Relaxed structures from a DFT study of an adlayer of Cp on Mo(110)

They can include metastable forms and reference structures, such as a clean host or a free molecule. Learned potentials proposed many of the starting structures, and made any amorphous part.

A slab (C5H5Mo100), relaxed in rev-vdW-DF2 with the first 50 atoms held:
110
Lattice="13.6343 0 0 -4.5448 12.8545 0 0 0 25" pbc="T T F"
Mo 0 0 6
Mo 2.727 0 6
Mo 5.454 0 6
Mo 8.181 0 6
Mo 10.907 0 6
Mo -0.909 2.571 6
Mo 1.818 2.571 6
Mo 4.545 2.571 6
Mo 7.272 2.571 6
Mo 9.998 2.571 6
Mo -1.818 5.142 6
Mo 0.909 5.142 6
Mo 3.636 5.142 6
Mo 6.363 5.142 6
Mo 9.089 5.142 6
Mo -2.727 7.713 6
Mo 0 7.713 6
Mo 2.727 7.713 6
Mo 5.454 7.713 6
Mo 8.181 7.713 6
Mo -3.636 10.284 6
Mo -0.909 10.284 6
Mo 1.818 10.284 6
Mo 4.545 10.284 6
Mo 7.272 10.284 6
Mo 0.909 1.286 8.226
Mo 3.636 1.286 8.226
Mo 6.363 1.286 8.226
Mo 9.089 1.286 8.226
Mo 11.816 1.286 8.226
Mo 0 3.856 8.226
Mo 2.727 3.856 8.226
Mo 5.454 3.856 8.226
Mo 8.181 3.856 8.226
Mo 10.907 3.856 8.226
Mo -0.909 6.427 8.226
Mo 1.818 6.427 8.226
Mo 4.545 6.427 8.226
Mo 7.272 6.427 8.226
Mo 9.999 6.427 8.226
Mo -1.818 8.998 8.226
Mo 0.909 8.998 8.226
Mo 3.636 8.998 8.226
Mo 6.363 8.998 8.226
Mo 9.089 8.998 8.226
Mo -2.727 11.569 8.226
Mo 0 11.569 8.226
Mo 2.727 11.569 8.226
Mo 5.454 11.569 8.226
Mo 8.181 11.569 8.226
Mo 10.912 0.007 10.444
Mo 7.266 2.574 10.448
Mo 6.368 5.14 10.45
Mo 2.716 7.697 10.422
Mo -3.631 10.28 10.448
Mo -0.913 10.288 10.45
Mo 4.537 10.272 10.445
Mo 2.733 0 10.458
Mo 1.819 2.57 10.459
Mo 4.548 2.567 10.457
Mo 9.991 2.575 10.462
Mo 12.724 2.569 10.461
Mo -1.819 5.143 10.459
Mo 0.909 5.143 10.458
Mo 3.643 5.14 10.463
Mo 9.088 5.148 10.458
Mo -0.004 7.719 10.463
Mo 5.451 7.708 10.453
Mo 8.166 7.725 10.464
Mo 10.903 7.715 10.457
Mo 1.814 10.279 10.453
Mo 7.26 10.292 10.471
Mo -4.539 12.849 10.462
Mo 0.925 12.845 10.464
Mo 3.648 12.847 10.471
Mo 0.923 1.296 12.597
Mo 3.636 1.289 12.598
Mo 6.364 1.299 12.585
Mo 9.081 1.339 12.566
Mo 11.831 1.307 12.572
Mo 2.722 3.847 12.595
Mo 0.007 3.866 12.604
Mo 5.46 3.852 12.599
Mo 8.177 3.874 12.597
Mo 10.912 3.873 12.597
Mo -0.917 6.419 12.595
Mo 1.819 6.429 12.571
Mo 4.56 6.401 12.571
Mo 7.261 6.436 12.596
Mo 10.002 6.429 12.598
Mo -1.824 9.002 12.599
Mo 0.879 9.004 12.571
Mo 3.644 9.009 12.599
Mo 9.101 9.004 12.585
Mo -2.709 11.572 12.597
Mo 0.011 11.562 12.596
Mo 8.233 11.579 12.566
Mo 6.322 8.996 12.7
Mo 2.737 11.53 12.7
Mo 5.482 11.609 12.693
C 4.748 9.267 14.645
C 3.517 10.135 14.646
C 5.904 10.186 14.753
C 3.995 11.532 14.755
C 5.428 11.538 14.934
H 4.735 8.35 15.239
H 2.657 9.815 15.239
H 6.869 9.877 15.166
H 3.378 12.337 15.167
H 5.99 12.336 15.414

A slab (C5H5Mo100), relaxed in rev-vdW-DF2 with the first 50 atoms held:
110
Lattice="13.6343 0 0 -4.5448 12.8545 0 0 0 25" pbc="T T F"
Mo 0 0 6
Mo 2.727 0 6
Mo 5.454 0 6
Mo 8.181 0 6
Mo 10.907 0 6
Mo -0.909 2.571 6
Mo 1.818 2.571 6
Mo 4.545 2.571 6
Mo 7.272 2.571 6
Mo 9.998 2.571 6
Mo -1.818 5.142 6
Mo 0.909 5.142 6
Mo 3.636 5.142 6
Mo 6.363 5.142 6
Mo 9.089 5.142 6
Mo -2.727 7.713 6
Mo 0 7.713 6
Mo 2.727 7.713 6
Mo 5.454 7.713 6
Mo 8.181 7.713 6
Mo -3.636 10.284 6
Mo -0.909 10.284 6
Mo 1.818 10.284 6
Mo 4.545 10.284 6
Mo 7.272 10.284 6
Mo 0.909 1.286 8.226
Mo 3.636 1.286 8.226
Mo 6.363 1.286 8.226
Mo 9.089 1.286 8.226
Mo 11.816 1.286 8.226
Mo 0 3.856 8.226
Mo 2.727 3.856 8.226
Mo 5.454 3.856 8.226
Mo 8.181 3.856 8.226
Mo 10.907 3.856 8.226
Mo -0.909 6.427 8.226
Mo 1.818 6.427 8.226
Mo 4.545 6.427 8.226
Mo 7.272 6.427 8.226
Mo 9.999 6.427 8.226
Mo -1.818 8.998 8.226
Mo 0.909 8.998 8.226
Mo 3.636 8.998 8.226
Mo 6.363 8.998 8.226
Mo 9.089 8.998 8.226
Mo -2.727 11.569 8.226
Mo 0 11.569 8.226
Mo 2.727 11.569 8.226
Mo 5.454 11.569 8.226
Mo 8.181 11.569 8.226
Mo 10.904 0.005 10.45
Mo 4.55 2.578 10.444
Mo 0.904 5.144 10.448
Mo 0.006 7.71 10.45
Mo 9.988 10.268 10.422
Mo -1.826 12.843 10.444
Mo 3.641 12.851 10.448
Mo 5.442 0.008 10.471
Mo -0.893 2.561 10.464
Mo 1.83 2.562 10.472
Mo 7.278 2.565 10.462
Mo 10.005 2.571 10.458
Mo -1.814 5.138 10.457
Mo 3.628 5.145 10.462
Mo 6.361 5.14 10.462
Mo 9.091 5.141 10.459
Mo -2.72 7.711 10.463
Mo 2.725 7.719 10.458
Mo 5.452 7.714 10.459
Mo 8.181 7.714 10.458
Mo -0.912 10.278 10.453
Mo 1.803 10.295 10.464
Mo 4.54 10.286 10.457
Mo 7.268 10.289 10.463
Mo 9.086 12.851 10.453
Mo 6.416 1.296 12.565
Mo 9.108 1.288 12.597
Mo 11.829 1.278 12.596
Mo 0.002 3.87 12.585
Mo 2.72 3.909 12.566
Mo 5.469 3.878 12.572
Mo 8.195 3.867 12.597
Mo 10.908 3.86 12.598
Mo -0.903 6.423 12.599
Mo 1.815 6.444 12.597
Mo 4.55 6.444 12.597
Mo 7.279 6.437 12.604
Mo 9.993 6.417 12.595
Mo -1.803 8.971 12.571
Mo 0.899 9.006 12.595
Mo 3.639 9 12.598
Mo 6.355 8.99 12.595
Mo 9.09 9 12.571
Mo -2.721 11.581 12.598
Mo 2.738 11.575 12.584
Mo 5.448 11.573 12.599
Mo 8.151 11.574 12.571
Mo 0.922 1.247 12.7
Mo 3.666 1.322 12.693
Mo -0.041 11.565 12.699
C -1.621 11.834 14.645
C -2.844 12.711 14.646
C 2.189 1.25 14.756
C -0.457 12.742 14.752
C 3.623 1.244 14.934
H 1.581 2.06 15.171
H -1.641 10.913 15.235
H -3.707 12.397 15.24
H 0.508 12.424 15.16
H 4.193 2.037 15.413

A slab (C5H5Mo100), relaxed in rev-vdW-DF2 with the first 50 atoms held:
110
Lattice="13.6343 0 0 -4.5448 12.8545 0 0 0 25" pbc="T T F"
Mo 0 0 6
Mo 2.727 0 6
Mo 5.454 0 6
Mo 8.181 0 6
Mo 10.907 0 6
Mo -0.909 2.571 6
Mo 1.818 2.571 6
Mo 4.545 2.571 6
Mo 7.272 2.571 6
Mo 9.998 2.571 6
Mo -1.818 5.142 6
Mo 0.909 5.142 6
Mo 3.636 5.142 6
Mo 6.363 5.142 6
Mo 9.089 5.142 6
Mo -2.727 7.713 6
Mo 0 7.713 6
Mo 2.727 7.713 6
Mo 5.454 7.713 6
Mo 8.181 7.713 6
Mo -3.636 10.284 6
Mo -0.909 10.284 6
Mo 1.818 10.284 6
Mo 4.545 10.284 6
Mo 7.272 10.284 6
Mo 0.909 1.286 8.226
Mo 3.636 1.286 8.226
Mo 6.363 1.286 8.226
Mo 9.089 1.286 8.226
Mo 11.816 1.286 8.226
Mo 0 3.856 8.226
Mo 2.727 3.856 8.226
Mo 5.454 3.856 8.226
Mo 8.181 3.856 8.226
Mo 10.907 3.856 8.226
Mo -0.909 6.427 8.226
Mo 1.818 6.427 8.226
Mo 4.545 6.427 8.226
Mo 7.272 6.427 8.226
Mo 9.999 6.427 8.226
Mo -1.818 8.998 8.226
Mo 0.909 8.998 8.226
Mo 3.636 8.998 8.226
Mo 6.363 8.998 8.226
Mo 9.089 8.998 8.226
Mo -2.727 11.569 8.226
Mo 0 11.569 8.226
Mo 2.727 11.569 8.226
Mo 5.454 11.569 8.226
Mo 8.181 11.569 8.226
Mo 8.174 0.007 10.448
Mo 13.63 0.004 10.436
Mo 1.818 2.578 10.441
Mo 11.808 5.146 10.448
Mo -0.904 10.28 10.442
Mo 7.266 10.281 10.441
Mo 2.715 0.009 10.468
Mo -0.899 2.568 10.462
Mo 4.543 2.566 10.46
Mo 7.272 2.573 10.454
Mo 10.007 2.565 10.46
Mo 0.902 5.141 10.464
Mo 3.633 5.14 10.46
Mo 6.363 5.142 10.46
Mo 9.088 5.141 10.455
Mo -2.724 7.713 10.452
Mo 0.001 7.712 10.455
Mo 2.727 7.713 10.46
Mo 5.455 7.716 10.459
Mo 8.185 7.717 10.46
Mo 1.819 10.284 10.455
Mo 4.543 10.291 10.464
Mo 9.986 10.293 10.469
Mo 6.368 12.847 10.462
Mo 0.91 12.851 10.452
Mo 3.652 1.29 12.579
Mo 6.365 1.287 12.599
Mo 9.075 1.293 12.586
Mo -0.01 3.889 12.565
Mo 2.729 3.864 12.582
Mo 5.461 3.862 12.594
Mo 8.17 3.864 12.602
Mo 10.896 3.869 12.586
Mo -0.916 6.434 12.6
Mo 1.822 6.435 12.594
Mo 4.546 6.428 12.606
Mo 7.268 6.42 12.594
Mo 9.998 6.424 12.599
Mo -1.815 8.993 12.59
Mo 0.909 8.997 12.599
Mo 3.63 8.991 12.594
Mo 6.358 8.994 12.583
Mo 9.089 8.983 12.579
Mo -2.669 11.53 12.603
Mo 0.007 11.568 12.59
Mo 2.718 11.575 12.6
Mo 5.42 11.567 12.565
Mo 0.897 1.28 12.689
Mo 11.805 1.294 12.674
Mo 8.181 11.582 12.689
C -3.769 12.307 14.656
C 12.192 0.123 14.821
C 13.039 1.32 14.822
C 0.799 0.901 14.856
H -2.89 11.683 14.921
C 8.506 11.803 14.856
H 11.184 0.123 15.236
H 12.704 2.271 15.236
H 1.578 1.429 15.405
H 8.266 10.892 15.405

A slab (C5H5Mo100), relaxed in rev-vdW-DF2 with the first 50 atoms held:
110
Lattice="13.6343 0 0 -4.5448 12.8545 0 0 0 25" pbc="T T F"
Mo 0 0 6
Mo 2.727 0 6
Mo 5.454 0 6
Mo 8.181 0 6
Mo 10.907 0 6
Mo -0.909 2.571 6
Mo 1.818 2.571 6
Mo 4.545 2.571 6
Mo 7.272 2.571 6
Mo 9.998 2.571 6
Mo -1.818 5.142 6
Mo 0.909 5.142 6
Mo 3.636 5.142 6
Mo 6.363 5.142 6
Mo 9.089 5.142 6
Mo -2.727 7.713 6
Mo 0 7.713 6
Mo 2.727 7.713 6
Mo 5.454 7.713 6
Mo 8.181 7.713 6
Mo -3.636 10.284 6
Mo -0.909 10.284 6
Mo 1.818 10.284 6
Mo 4.545 10.284 6
Mo 7.272 10.284 6
Mo 0.909 1.286 8.226
Mo 3.636 1.286 8.226
Mo 6.363 1.286 8.226
Mo 9.089 1.286 8.226
Mo 11.816 1.286 8.226
Mo 0 3.856 8.226
Mo 2.727 3.856 8.226
Mo 5.454 3.856 8.226
Mo 8.181 3.856 8.226
Mo 10.907 3.856 8.226
Mo -0.909 6.427 8.226
Mo 1.818 6.427 8.226
Mo 4.545 6.427 8.226
Mo 7.272 6.427 8.226
Mo 9.999 6.427 8.226
Mo -1.818 8.998 8.226
Mo 0.909 8.998 8.226
Mo 3.636 8.998 8.226
Mo 6.363 8.998 8.226
Mo 9.089 8.998 8.226
Mo -2.727 11.569 8.226
Mo 0 11.569 8.226
Mo 2.727 11.569 8.226
Mo 5.454 11.569 8.226
Mo 8.181 11.569 8.226
Mo 0.923 5.155 10.432
Mo 6.349 12.849 10.44
Mo 9.075 12.847 10.443
Mo 2.708 0.013 10.471
Mo 5.451 0 10.454
Mo 8.181 0.005 10.456
Mo 1.811 2.58 10.476
Mo 4.547 2.566 10.457
Mo 7.274 2.571 10.455
Mo 10.002 2.571 10.459
Mo 12.729 2.551 10.453
Mo -1.813 5.128 10.465
Mo 3.643 5.131 10.464
Mo 6.366 5.138 10.459
Mo 9.093 5.14 10.454
Mo -0.007 7.712 10.456
Mo 2.729 7.714 10.461
Mo 5.453 7.708 10.461
Mo 8.183 7.711 10.46
Mo 10.906 7.709 10.452
Mo -3.629 10.282 10.452
Mo -0.906 10.285 10.452
Mo 1.817 10.284 10.458
Mo 4.548 10.285 10.461
Mo 7.275 10.28 10.462
Mo 3.67 1.267 12.592
Mo 6.365 1.283 12.6
Mo 9.088 1.282 12.588
Mo 11.845 1.315 12.624
Mo 2.743 3.835 12.602
Mo 8.191 3.848 12.599
Mo 5.472 3.857 12.6
Mo 10.894 3.853 12.624
Mo 4.554 6.421 12.595
Mo 7.276 6.428 12.596
Mo 10.005 6.425 12.597
Mo -0.915 6.459 12.586
Mo 1.826 6.455 12.561
Mo -1.818 9.003 12.599
Mo 0.912 9.009 12.595
Mo 3.646 9.007 12.604
Mo 6.351 8.99 12.6
Mo 9.097 8.985 12.595
Mo 8.194 11.529 12.564
Mo -2.726 11.554 12.593
Mo 0.01 11.563 12.596
Mo 2.726 11.565 12.597
Mo 5.459 11.584 12.581
Mo 0.021 3.915 12.653
Mo 0.9 1.226 12.765
C 12.355 2.91 14.553
C 12.938 1.513 14.66
C 1.049 3.089 14.825
C -0.175 3.848 14.826
C 0.751 1.664 14.901
H 11.374 3.13 15.009
H 12.405 0.719 15.194
H 2.004 3.504 15.172
H -0.297 4.81 15.323
H 1.325 0.979 15.527

A slab (C5H5Mo100), relaxed in rev-vdW-DF2 with the first 50 atoms held:
110
Lattice="13.6343 0 0 -4.5448 12.8545 0 0 0 25" pbc="T T F"
Mo 0 0 6
Mo 2.727 0 6
Mo 5.454 0 6
Mo 8.181 0 6
Mo 10.907 0 6
Mo -0.909 2.571 6
Mo 1.818 2.571 6
Mo 4.545 2.571 6
Mo 7.272 2.571 6
Mo 9.998 2.571 6
Mo -1.818 5.142 6
Mo 0.909 5.142 6
Mo 3.636 5.142 6
Mo 6.363 5.142 6
Mo 9.089 5.142 6
Mo -2.727 7.713 6
Mo 0 7.713 6
Mo 2.727 7.713 6
Mo 5.454 7.713 6
Mo 8.181 7.713 6
Mo -3.636 10.284 6
Mo -0.909 10.284 6
Mo 1.818 10.284 6
Mo 4.545 10.284 6
Mo 7.272 10.284 6
Mo 0.909 1.286 8.226
Mo 3.636 1.286 8.226
Mo 6.363 1.286 8.226
Mo 9.089 1.286 8.226
Mo 11.816 1.286 8.226
Mo 0 3.856 8.226
Mo 2.727 3.856 8.226
Mo 5.454 3.856 8.226
Mo 8.181 3.856 8.226
Mo 10.907 3.856 8.226
Mo -0.909 6.427 8.226
Mo 1.818 6.427 8.226
Mo 4.545 6.427 8.226
Mo 7.272 6.427 8.226
Mo 9.999 6.427 8.226
Mo -1.818 8.998 8.226
Mo 0.909 8.998 8.226
Mo 3.636 8.998 8.226
Mo 6.363 8.998 8.226
Mo 9.089 8.998 8.226
Mo -2.727 11.569 8.226
Mo 0 11.569 8.226
Mo 2.727 11.569 8.226
Mo 5.454 11.569 8.226
Mo 8.181 11.569 8.226
Mo 8.174 0.007 10.448
Mo 13.629 0.004 10.436
Mo 1.818 2.578 10.441
Mo 11.808 5.146 10.448
Mo -0.904 10.28 10.442
Mo 7.265 10.281 10.441
Mo 2.714 0.009 10.469
Mo -0.899 2.568 10.462
Mo 4.543 2.566 10.46
Mo 7.272 2.573 10.455
Mo 10.007 2.565 10.46
Mo 0.902 5.141 10.464
Mo 3.633 5.14 10.46
Mo 6.362 5.142 10.46
Mo 9.088 5.141 10.455
Mo -2.724 7.713 10.452
Mo 0.001 7.712 10.455
Mo 2.727 7.713 10.46
Mo 5.454 7.716 10.46
Mo 8.185 7.716 10.46
Mo 1.819 10.284 10.455
Mo 4.543 10.291 10.464
Mo 9.986 10.293 10.469
Mo 6.368 12.847 10.461
Mo 0.909 12.851 10.452
Mo 3.651 1.291 12.58
Mo 6.365 1.288 12.599
Mo 9.074 1.293 12.586
Mo -0.011 3.89 12.565
Mo 2.728 3.863 12.583
Mo 5.46 3.863 12.594
Mo 8.17 3.864 12.602
Mo 10.895 3.869 12.586
Mo -0.917 6.434 12.6
Mo 1.822 6.436 12.594
Mo 4.545 6.427 12.606
Mo 7.268 6.42 12.594
Mo 9.997 6.425 12.599
Mo -1.815 8.992 12.59
Mo 0.909 8.998 12.599
Mo 3.63 8.991 12.594
Mo 6.357 8.995 12.583
Mo 9.09 8.983 12.579
Mo -2.67 11.529 12.603
Mo 0.006 11.568 12.589
Mo 2.718 11.574 12.6
Mo 5.419 11.569 12.565
Mo 0.897 1.28 12.69
Mo 11.805 1.294 12.674
Mo 8.18 11.583 12.689
C -3.771 12.305 14.658
C 12.192 0.126 14.819
C 13.041 1.321 14.82
C 0.8 0.899 14.858
H -2.892 11.68 14.923
C 8.503 11.803 14.855
H 11.184 0.128 15.235
H 12.708 2.272 15.235
H 1.581 1.428 15.404
H 8.261 10.893 15.405

A slab (C10H10Mo100), relaxed in rev-vdW-DF2 with the first 50 atoms held:
120
Lattice="13.6343 0 0 -4.5448 12.8545 0 0 0 25" pbc="T T F"
Mo 0 0 6
Mo 2.727 0 6
Mo 5.454 0 6
Mo 8.181 0 6
Mo 10.907 0 6
Mo -0.909 2.571 6
Mo 1.818 2.571 6
Mo 4.545 2.571 6
Mo 7.272 2.571 6
Mo 9.998 2.571 6
Mo -1.818 5.142 6
Mo 0.909 5.142 6
Mo 3.636 5.142 6
Mo 6.363 5.142 6
Mo 9.089 5.142 6
Mo -2.727 7.713 6
Mo 0 7.713 6
Mo 2.727 7.713 6
Mo 5.454 7.713 6
Mo 8.181 7.713 6
Mo -3.636 10.284 6
Mo -0.909 10.284 6
Mo 1.818 10.284 6
Mo 4.545 10.284 6
Mo 7.272 10.284 6
Mo 0.909 1.286 8.226
Mo 3.636 1.286 8.226
Mo 6.363 1.286 8.226
Mo 9.089 1.286 8.226
Mo 11.816 1.286 8.226
Mo 0 3.856 8.226
Mo 2.727 3.856 8.226
Mo 5.454 3.856 8.226
Mo 8.181 3.856 8.226
Mo 10.907 3.856 8.226
Mo -0.909 6.427 8.226
Mo 1.818 6.427 8.226
Mo 4.545 6.427 8.226
Mo 7.272 6.427 8.226
Mo 9.999 6.427 8.226
Mo -1.818 8.998 8.226
Mo 0.909 8.998 8.226
Mo 3.636 8.998 8.226
Mo 6.363 8.998 8.226
Mo 9.089 8.998 8.226
Mo -2.727 11.569 8.226
Mo 0 11.569 8.226
Mo 2.727 11.569 8.226
Mo 5.454 11.569 8.226
Mo 8.181 11.569 8.226
Mo 10.914 0.01 10.444
Mo 7.262 2.574 10.447
Mo 12.712 2.553 10.428
Mo 0.899 5.127 10.441
Mo 6.374 5.135 10.44
Mo 9.084 5.152 10.45
Mo 2.721 7.704 10.412
Mo -3.629 10.275 10.447
Mo -0.919 10.292 10.44
Mo 4.537 10.272 10.444
Mo -1.806 12.853 10.45
Mo 1.816 2.562 10.453
Mo 4.534 2.579 10.462
Mo 9.988 2.579 10.469
Mo 11.809 5.138 10.453
Mo 3.63 5.15 10.478
Mo -2.716 7.705 10.462
Mo 0.01 7.71 10.478
Mo 5.456 7.702 10.458
Mo 8.174 7.724 10.463
Mo 1.807 10.282 10.458
Mo 7.263 10.292 10.474
Mo -4.533 12.847 10.469
Mo 3.646 12.849 10.474
Mo 0.922 12.853 10.463
Mo 0.939 1.266 12.574
Mo 3.625 1.301 12.603
Mo 6.366 1.297 12.591
Mo 9.071 1.334 12.568
Mo 11.832 1.308 12.557
Mo 0.015 3.877 12.606
Mo 5.476 3.851 12.59
Mo 8.171 3.879 12.608
Mo 10.879 3.878 12.575
Mo 4.611 6.409 12.55
Mo 7.285 6.436 12.596
Mo 10.017 6.422 12.603
Mo -1.83 9.018 12.59
Mo 3.66 9.032 12.575
Mo 9.099 9.005 12.591
Mo 0.87 9.054 12.55
Mo -2.702 11.567 12.608
Mo 0.004 11.585 12.596
Mo 8.233 11.568 12.568
Mo 2.69 3.851 12.702
Mo -0.902 6.39 12.702
Mo 1.848 6.471 12.668
Mo 6.33 8.998 12.704
Mo 2.738 11.539 12.703
Mo 5.487 11.616 12.704
C 1.128 4.147 14.644
C -0.101 5.018 14.644
C 4.737 9.254 14.637
C 3.508 10.124 14.636
C 2.288 5.064 14.738
C 0.38 6.416 14.737
C 5.896 10.172 14.753
C 3.989 11.522 14.753
C 1.816 6.422 14.905
C 5.422 11.525 14.939
H 1.116 3.235 15.247
H -0.957 4.705 15.247
H 3.25 4.753 15.155
H -0.232 7.222 15.155
H 4.725 8.336 15.233
H 2.646 9.808 15.232
H 6.858 9.858 15.171
H 3.374 12.325 15.17
H 2.377 7.213 15.401
H 5.982 12.316 15.433

A slab (C10H10Mo100), relaxed in rev-vdW-DF2 with the first 50 atoms held:
120
Lattice="13.6343 0 0 -4.5448 12.8545 0 0 0 25" pbc="T T F"
Mo 0 0 6
Mo 2.727 0 6
Mo 5.454 0 6
Mo 8.181 0 6
Mo 10.907 0 6
Mo -0.909 2.571 6
Mo 1.818 2.571 6
Mo 4.545 2.571 6
Mo 7.272 2.571 6
Mo 9.998 2.571 6
Mo -1.818 5.142 6
Mo 0.909 5.142 6
Mo 3.636 5.142 6
Mo 6.363 5.142 6
Mo 9.089 5.142 6
Mo -2.727 7.713 6
Mo 0 7.713 6
Mo 2.727 7.713 6
Mo 5.454 7.713 6
Mo 8.181 7.713 6
Mo -3.636 10.284 6
Mo -0.909 10.284 6
Mo 1.818 10.284 6
Mo 4.545 10.284 6
Mo 7.272 10.284 6
Mo 0.909 1.286 8.226
Mo 3.636 1.286 8.226
Mo 6.363 1.286 8.226
Mo 9.089 1.286 8.226
Mo 11.816 1.286 8.226
Mo 0 3.856 8.226
Mo 2.727 3.856 8.226
Mo 5.454 3.856 8.226
Mo 8.181 3.856 8.226
Mo 10.907 3.856 8.226
Mo -0.909 6.427 8.226
Mo 1.818 6.427 8.226
Mo 4.545 6.427 8.226
Mo 7.272 6.427 8.226
Mo 9.999 6.427 8.226
Mo -1.818 8.998 8.226
Mo 0.909 8.998 8.226
Mo 3.636 8.998 8.226
Mo 6.363 8.998 8.226
Mo 9.089 8.998 8.226
Mo -2.727 11.569 8.226
Mo 0 11.569 8.226
Mo 2.727 11.569 8.226
Mo 5.454 11.569 8.226
Mo 8.181 11.569 8.226
Mo 1.8 2.559 10.429
Mo -1.817 5.144 10.442
Mo 3.625 5.131 10.443
Mo 8.175 7.692 10.429
Mo 1.817 10.283 10.437
Mo 9.991 10.27 10.444
Mo 2.738 0.005 10.452
Mo 8.185 0.007 10.459
Mo 4.54 2.562 10.456
Mo 7.26 2.581 10.464
Mo 9.997 2.569 10.454
Mo 12.717 2.58 10.453
Mo 0.903 5.145 10.453
Mo 9.101 5.137 10.453
Mo 6.352 5.152 10.473
Mo -2.722 7.708 10.453
Mo 0.001 7.715 10.471
Mo 2.733 7.706 10.47
Mo 5.455 7.725 10.452
Mo -0.917 10.288 10.47
Mo 4.532 10.293 10.455
Mo 7.264 10.277 10.456
Mo -4.532 12.848 10.473
Mo 0.921 12.846 10.455
Mo 6.376 12.847 10.464
Mo 0.901 1.34 12.551
Mo 3.663 1.279 12.556
Mo 6.37 1.305 12.6
Mo 9.093 1.29 12.605
Mo 11.807 1.292 12.586
Mo 8.19 3.849 12.586
Mo -0.034 3.88 12.572
Mo 2.737 3.878 12.601
Mo 10.906 3.855 12.608
Mo -0.909 6.428 12.599
Mo 7.325 6.438 12.55
Mo 10.032 6.403 12.572
Mo 0.922 9.017 12.579
Mo 6.347 9.022 12.556
Mo 9.107 9.015 12.601
Mo 3.619 9.057 12.568
Mo 0.061 11.573 12.569
Mo 2.743 11.592 12.607
Mo 5.469 11.583 12.6
Mo 5.422 3.859 12.702
Mo 1.835 6.394 12.706
Mo 4.567 6.466 12.697
Mo -1.856 9.003 12.707
Mo 8.194 11.54 12.702
Mo -2.698 11.603 12.697
C 3.836 4.129 14.645
C 2.611 5.003 14.65
C 8.977 10.137 14.646
C 4.999 5.041 14.75
C 10.209 9.271 14.65
C 9.45 11.537 14.749
C 3.097 6.399 14.755
C -2.271 10.194 14.756
C 4.532 6.397 14.932
C -2.75 11.547 14.932
H 3.821 3.21 15.238
H 1.75 4.688 15.246
H 5.963 4.723 15.16
H 2.487 7.207 15.171
H 10.198 8.355 15.247
H 8.115 9.817 15.238
H -1.306 9.887 15.172
H 8.83 12.34 15.16
H 5.097 7.188 15.421
H -2.192 12.342 15.422

A slab (C10H10Mo100), relaxed in rev-vdW-DF2 with the first 50 atoms held:
120
Lattice="13.6343 0 0 -4.5448 12.8545 0 0 0 25" pbc="T T F"
Mo 0 0 6
Mo 2.727 0 6
Mo 5.454 0 6
Mo 8.181 0 6
Mo 10.907 0 6
Mo -0.909 2.571 6
Mo 1.818 2.571 6
Mo 4.545 2.571 6
Mo 7.272 2.571 6
Mo 9.998 2.571 6
Mo -1.818 5.142 6
Mo 0.909 5.142 6
Mo 3.636 5.142 6
Mo 6.363 5.142 6
Mo 9.089 5.142 6
Mo -2.727 7.713 6
Mo 0 7.713 6
Mo 2.727 7.713 6
Mo 5.454 7.713 6
Mo 8.181 7.713 6
Mo -3.636 10.284 6
Mo -0.909 10.284 6
Mo 1.818 10.284 6
Mo 4.545 10.284 6
Mo 7.272 10.284 6
Mo 0.909 1.286 8.226
Mo 3.636 1.286 8.226
Mo 6.363 1.286 8.226
Mo 9.089 1.286 8.226
Mo 11.816 1.286 8.226
Mo 0 3.856 8.226
Mo 2.727 3.856 8.226
Mo 5.454 3.856 8.226
Mo 8.181 3.856 8.226
Mo 10.907 3.856 8.226
Mo -0.909 6.427 8.226
Mo 1.818 6.427 8.226
Mo 4.545 6.427 8.226
Mo 7.272 6.427 8.226
Mo 9.999 6.427 8.226
Mo -1.818 8.998 8.226
Mo 0.909 8.998 8.226
Mo 3.636 8.998 8.226
Mo 6.363 8.998 8.226
Mo 9.089 8.998 8.226
Mo -2.727 11.569 8.226
Mo 0 11.569 8.226
Mo 2.727 11.569 8.226
Mo 5.454 11.569 8.226
Mo 8.181 11.569 8.226
Mo 10.915 0.004 10.435
Mo 7.264 2.567 10.435
Mo 0.914 5.137 10.45
Mo 9.094 5.159 10.445
Mo -2.719 7.729 10.419
Mo 2.718 7.697 10.419
Mo -0.914 10.288 10.45
Mo 4.54 10.267 10.445
Mo 2.732 0.002 10.46
Mo 1.813 2.57 10.46
Mo 4.543 2.575 10.462
Mo 9.981 2.583 10.476
Mo 12.709 2.578 10.467
Mo -1.814 5.147 10.454
Mo 3.639 5.145 10.453
Mo 6.38 5.133 10.467
Mo 0 7.713 10.469
Mo 5.464 7.698 10.461
Mo 8.17 7.727 10.461
Mo 1.814 10.279 10.454
Mo 7.254 10.292 10.466
Mo 9.995 10.28 10.453
Mo 0.926 12.847 10.467
Mo 3.654 12.843 10.476
Mo -4.543 12.851 10.462
Mo 9.09 1.286 12.545
Mo 0.923 1.291 12.602
Mo 3.622 1.28 12.602
Mo 6.348 1.276 12.564
Mo 11.83 1.295 12.564
Mo 2.7 3.843 12.6
Mo 5.408 3.842 12.568
Mo -0.005 3.87 12.607
Mo -0.887 6.415 12.573
Mo 1.823 6.421 12.575
Mo 4.54 6.393 12.561
Mo 9.992 6.418 12.599
Mo -1.823 9.004 12.575
Mo 0.887 9.011 12.573
Mo 3.642 9.008 12.599
Mo 9.094 9.033 12.56
Mo -2.7 11.582 12.6
Mo 0.005 11.556 12.607
Mo 8.226 11.584 12.568
Mo 8.151 3.83 12.697
Mo 10.901 3.905 12.707
Mo 7.305 6.44 12.702
Mo 6.329 8.985 12.702
Mo 2.733 11.521 12.707
Mo 5.484 11.595 12.697
C 10.124 5.304 14.65
C 8.892 6.17 14.643
C 4.735 9.255 14.643
C 3.507 10.127 14.649
C 9.648 3.907 14.757
C 7.736 5.25 14.757
C 5.895 10.169 14.758
C 3.991 11.523 14.757
C 8.214 3.9 14.938
C 5.425 11.522 14.939
H 10.268 3.104 15.169
H 6.77 5.558 15.17
H 10.984 5.627 15.244
H 8.907 7.091 15.233
H 4.715 8.334 15.232
H 2.647 9.81 15.244
H 6.86 9.856 15.169
H 3.376 12.328 15.17
H 7.651 3.103 15.42
H 5.992 12.316 15.421
